Relaxed point defects in GeHfO4 (I41/a)

Each is one defect in a periodic cell, named by the atoms that it adds and removes. Nearby atoms may have rearranged, and its site needn't be the most stable one. Unless it was free, the lattice is the bulk crystal's, which may come from another functional.

One O vacancy (Ge18Hf18O71), relaxed in r2SCAN:
107
Lattice="0 0 10.5204 7.2813 7.2813 -5.2602 -7.2813 7.2813 5.2602" pbc="T T T"
Hf 4.868 7.271 -2.655
O 3.26 3.566 -1.773
O 3.267 8.402 -1.777
O 4.024 6.164 -0.861
O 5.715 8.423 -0.878
Hf 2.451 2.483 -0.052
Hf 2.427 7.277 -0.006
Ge 4.846 9.708 -0.016
Hf 2.392 12.146 -0.024
O 3.558 4.016 0.838
O 3.543 8.873 0.845
O 1.306 5.666 0.86
O 1.289 10.554 0.865
O 1.298 3.18 1.717
O -1.32 1.614 1.772
O -1.301 6.445 1.772
O 3.547 6.436 1.767
O 1.3 8.112 1.764
O 6.143 8.106 1.754
O -1.297 11.306 1.766
O 1.326 12.985 1.797
Ge -0.009 2.422 2.645
Hf -2.435 4.847 2.622
Hf 2.423 4.842 2.625
Ge 0.002 7.281 2.635
Ge 4.854 7.272 2.638
Hf -2.42 9.717 2.616
Hf 2.422 9.711 2.625
Ge 0.004 12.14 2.626
O 0.845 1.073 3.413
O -0.83 3.739 3.483
O 5.658 5.94 3.467
O -4.01 5.987 3.488
O 0.832 5.968 3.486
O -0.843 8.584 3.486
O 4.002 8.576 3.476
O 0.834 10.836 3.491
O -0.836 13.427 3.5
O -3.267 3.734 4.387
O 1.571 3.7 4.375
O -1.598 5.978 4.406
O 3.25 5.97 4.395
O -3.265 8.596 4.396
O 1.575 8.579 4.394
O -1.595 10.834 4.392
O 3.268 10.825 4.392
Hf 4.877 9.68 5.238
Hf -0.005 4.848 5.261
Hf 4.895 4.91 5.263
Ge -2.439 7.282 5.253
Ge 2.419 7.279 5.252
Hf -0.007 9.714 5.263
Ge -2.41 12.149 5.253
Ge 2.438 12.109 5.281
Hf 0.004 14.553 5.255
Ge -7.093 7.437 5.445
O 1.122 1.587 6.099
O -1.141 3.264 6.121
O 1.116 6.442 6.117
O -3.783 6.487 6.108
O 5.989 6.477 6.112
O -1.147 8.126 6.12
O 3.715 8.122 6.112
O 1.12 11.294 6.13
O -1.11 12.972 6.118
O -3.737 4.026 7.022
O 1.118 4.008 7.018
O -1.14 5.698 7.022
O 3.722 5.697 7.026
O -3.801 8.859 7.014
O 1.115 8.868 7.029
O -1.142 10.548 7.025
O 3.712 10.556 7.021
Hf -0.022 2.396 7.898
Ge -2.422 4.833 7.876
Ge 2.412 4.861 7.868
Hf -0.008 7.287 7.887
Ge -2.456 9.7 7.862
Ge 2.426 9.702 7.885
Hf 0 12.152 7.921
Hf -4.797 7.226 7.951
O -1.585 3.555 8.746
O 1.585 6.157 8.745
O -1.617 8.4 8.732
O -3.293 10.988 8.733
O -3.242 6.137 8.763
O 1.582 10.996 8.755
O -0.851 1.3 9.634
O 0.836 3.56 9.643
O -5.674 6.142 9.681
O -0.831 6.166 9.662
O -4.017 8.395 9.674
O 0.828 8.404 9.658
O -0.847 11.007 9.658
O 0.83 13.266 9.687
Ge -0.008 4.852 10.515
Hf -2.416 7.282 10.534
Ge -4.84 9.718 10.527
Ge -0.002 9.713 10.514
O -1.309 4.019 11.37
O -3.549 5.694 11.385
O -1.303 8.875 11.377
O -3.546 10.563 11.379
O -6.16 6.453 12.3
O -3.554 8.126 12.293
Ge -4.856 7.284 13.154
O -5.669 8.604 14.017
